Relaxed structures: F-43m AlP(110) on Fd-3m Bi2Sn2O7(110)

4 cells of AlP(110) on 1 of Bi2Sn2O7(110), with [1-10] along [1-10]; the film is strained by −2.9% and −2.9% in the plane and +1.9% along its normal. The learned potential PET-MAD placed the film on the substrate, for up to three pairs of terminations. DFT then relaxed up to 6 Å on each side of the interface, with the rest of the substrate held and the rest of the film rigid, and the same atoms of each slab alone.

The interface (40 Al, 20 Bi, 70 O, 40 P and 20 Sn atoms), relaxed in r2SCAN+rVV10:
190
Lattice="7.5026 0 0 0 10.6103 0 0 0 53.76" pbc="T T F"
O 1.162 7.92 7.459
O 5.667 8.4 7.529
Bi 3.982 9.717 7.846
Sn 7.355 9.354 8.012
O 1.327 0.117 8.209
O 5.915 0.245 8.273
Bi 1.624 6.994 9.283
O 3.705 0.93 9.404
O 3.426 8.52 9.518
O 4.085 4.672 9.735
Sn 1.729 1.243 9.813
O 7.471 2.264 9.833
O 0.13 8.498 9.845
Sn 5.66 1.369 9.924
O 7.377 5.555 9.879
Bi 5.396 6.329 9.959
O 2.171 2.694 11.21
O 5.955 10.568 11.319
O 1.603 10.588 11.382
O 5.252 2.572 11.457
Bi 0.252 4.082 11.549
Sn 3.759 3.959 11.618
Bi 3.635 9.12 11.75
Sn 7.491 9.263 11.729
O 5.225 5.378 11.998
O 5.96 7.955 12.038
O 2.199 5.226 12.063
O 1.601 8.015 12.071
O 3.751 0 13.557
Bi 1.876 1.326 13.557
Bi 5.627 1.326 13.557
O 0 2.653 13.557
O 3.751 3.116 13.557
O 0 5.769 13.557
Sn 1.876 6.631 13.557
Sn 5.627 6.631 13.557
O 3.751 7.494 13.557
O 0 10.147 13.557
O 2.203 5.305 15.105
O 5.299 5.305 15.105
O 1.548 7.958 15.105
O 5.955 7.958 15.105
Bi 0 3.979 15.433
Sn 3.751 3.979 15.433
Sn 0 9.284 15.433
Bi 3.751 9.284 15.433
O 1.548 0 15.761
O 5.955 0 15.761
O 2.203 2.653 15.761
O 5.299 2.653 15.761
O 3.751 0.463 17.309
Sn 1.876 1.326 17.309
Sn 5.627 1.326 17.309
O 0 2.189 17.309
O 3.751 4.842 17.309
O 0 5.305 17.309
Bi 1.876 6.631 17.309
Bi 5.627 6.631 17.309
O 3.751 7.958 17.309
O 0 8.421 17.309
O 1.548 0 18.857
O 5.955 0 18.857
O 2.203 2.653 18.857
O 5.299 2.653 18.857
Bi 0 3.979 19.184
Sn 3.751 3.979 19.184
Sn 0 9.284 19.184
Bi 3.751 9.284 19.184
O 2.203 5.305 19.512
O 5.299 5.305 19.512
O 1.548 7.958 19.512
O 5.955 7.958 19.512
O 7.375 2.472 20.941
Bi 1.658 1.114 20.981
Bi 5.449 1.48 20.999
O 3.842 3.136 21.044
O 0.023 5.768 20.972
Sn 1.869 6.602 21.089
Sn 5.697 6.634 21.06
O 3.783 7.47 21.143
O 0.021 10.142 21.081
O 3.622 10.329 21.212
O 2.254 5.18 22.513
O 1.555 8.07 22.534
O 5.259 5.334 22.601
O 6.173 7.848 22.677
Sn 3.798 3.932 22.932
Bi 3.552 9.064 22.889
Sn 0.03 9.346 23.025
O 1.627 0.091 23.067
O 5.126 2.399 23.104
Bi 0.328 3.908 23.118
O 5.862 10.284 23.643
O 2.235 2.832 23.663
O 7.415 1.972 24.445
Bi 5.66 6.199 24.608
Sn 5.5 1.331 24.742
O 0.033 5.237 24.721
Sn 1.736 1.203 24.828
O 3.612 0.395 24.912
O 4.337 4.405 24.874
O 0.696 9.697 25.183
O 3.274 6.843 25.442
Bi 2.51 4.935 26.013
Bi 3.45 8.838 26.312
O 5.48 1.921 26.591
O 1.875 2.063 26.626
Sn 7.454 9.163 26.941
O 5.798 8 26.971
O 1.562 8.037 27.318
Al 5.39 1.412 28.217
Al 1.861 1.452 28.237
P 7.448 5.33 28.186
P 3.652 5.6 28.371
Al 5.684 6.808 28.361
P 3.614 10.531 28.494
Al 1.648 6.824 28.648
P 7.378 0.238 28.679
P 1.775 2.772 30.235
P 5.49 2.767 30.212
Al 7.382 4.168 30.208
Al 3.636 4.183 30.288
P 5.532 8.024 30.407
Al 3.656 9.401 30.511
P 1.747 8.091 30.58
Al 7.368 9.425 30.582
Al 1.781 1.551 32.294
Al 5.495 1.574 32.289
P 7.378 5.327 32.309
P 3.645 5.377 32.335
P 3.649 0.163 32.394
P 7.378 0.212 32.423
Al 1.74 6.706 32.434
Al 5.533 6.742 32.375
P 1.76 2.768 34.332
P 5.511 2.768 34.332
Al 3.634 4.136 34.332
Al 7.385 4.136 34.332
P 1.76 8.073 34.332
P 5.511 8.073 34.332
Al 3.634 9.441 34.332
Al 7.385 9.441 34.332
P 3.636 0.116 36.301
P 7.387 0.116 36.301
Al 1.758 1.483 36.301
Al 5.51 1.483 36.301
P 3.636 5.421 36.301
P 7.387 5.421 36.301
Al 1.758 6.788 36.301
Al 5.51 6.788 36.301
P 1.76 2.768 38.27
P 5.511 2.768 38.27
Al 3.634 4.136 38.27
Al 7.385 4.136 38.27
P 1.76 8.073 38.27
P 5.511 8.073 38.27
Al 3.634 9.441 38.27
Al 7.385 9.441 38.27
P 3.636 0.116 40.239
P 7.387 0.116 40.239
Al 1.758 1.483 40.239
Al 5.51 1.483 40.239
P 3.636 5.421 40.239
P 7.387 5.421 40.239
Al 1.758 6.788 40.239
Al 5.51 6.788 40.239
P 1.761 2.74 42.228
P 5.513 2.74 42.228
Al 3.637 4.113 42.175
Al 7.388 4.113 42.175
P 1.761 8.045 42.228
P 5.513 8.045 42.228
Al 3.637 9.418 42.175
Al 7.388 9.418 42.175
P 3.639 0.113 44.137
P 7.39 0.113 44.137
P 3.639 5.418 44.137
P 7.39 5.418 44.137
Al 1.763 1.484 44.258
Al 5.514 1.484 44.258
Al 1.763 6.789 44.258
Al 5.514 6.789 44.258
Al 3.634 3.721 45.706
Al 7.386 3.721 45.706
Al 3.634 9.026 45.706
Al 7.386 9.026 45.706
P 1.76 2.595 46.343
P 5.511 2.595 46.343
P 1.76 7.9 46.343
P 5.511 7.9 46.343

The strained slab of F-43m AlP(110) alone (40 Al and 40 P atoms), relaxed in r2SCAN+rVV10:
80
Lattice="7.5026 0 0 0 10.6103 0 0 0 32" pbc="T T F"
P 3.622 5.253 6.912
P 7.373 5.253 6.912
P 3.622 10.558 6.912
P 7.373 10.558 6.912
Al 1.746 1.091 7.545
Al 5.498 1.09 7.545
Al 1.746 6.396 7.545
Al 5.497 6.396 7.545
Al 3.622 4.156 9.005
Al 7.373 4.156 9.005
Al 3.622 9.462 9.005
Al 7.373 9.461 9.005
P 1.746 2.776 9.131
P 5.498 2.775 9.131
P 1.746 8.081 9.131
P 5.498 8.081 9.131
P 3.622 0.089 11.047
P 7.373 0.089 11.047
P 3.622 5.394 11.047
P 7.373 5.394 11.047
Al 1.746 1.472 11.1
Al 5.498 1.472 11.099
Al 1.746 6.777 11.099
Al 5.498 6.777 11.1
P 1.747 2.771 13.048
P 5.498 2.771 13.048
Al 3.621 4.139 13.048
Al 7.372 4.139 13.048
P 1.747 8.076 13.048
P 5.498 8.076 13.048
Al 3.621 9.444 13.048
Al 7.372 9.444 13.048
P 3.623 0.119 15.017
P 7.374 0.119 15.017
Al 1.745 1.486 15.017
Al 5.497 1.486 15.017
P 3.623 5.424 15.017
P 7.374 5.424 15.017
Al 1.745 6.792 15.017
Al 5.497 6.792 15.017
P 1.747 2.771 16.986
P 5.498 2.771 16.986
Al 3.621 4.139 16.986
Al 7.372 4.139 16.986
P 1.747 8.076 16.986
P 5.498 8.076 16.986
Al 3.621 9.444 16.986
Al 7.372 9.444 16.986
P 3.623 0.119 18.955
P 7.374 0.119 18.955
Al 1.745 1.486 18.955
Al 5.497 1.486 18.955
P 3.623 5.424 18.955
P 7.374 5.424 18.955
Al 1.745 6.792 18.955
Al 5.497 6.792 18.955
P 1.748 2.743 20.944
P 5.5 2.743 20.944
Al 3.624 4.116 20.891
Al 7.375 4.116 20.891
P 1.748 8.048 20.944
P 5.5 8.048 20.944
Al 3.624 9.421 20.891
Al 7.375 9.421 20.891
P 3.626 0.117 22.853
P 7.377 0.117 22.853
P 3.626 5.422 22.853
P 7.377 5.422 22.853
Al 1.75 1.487 22.974
Al 5.502 1.487 22.974
Al 1.75 6.792 22.974
Al 5.502 6.792 22.974
Al 3.621 3.724 24.422
Al 7.373 3.724 24.422
Al 3.621 9.029 24.422
Al 7.373 9.029 24.422
P 1.747 2.598 25.059
P 5.498 2.598 25.059
P 1.747 7.903 25.059
P 5.498 7.903 25.059
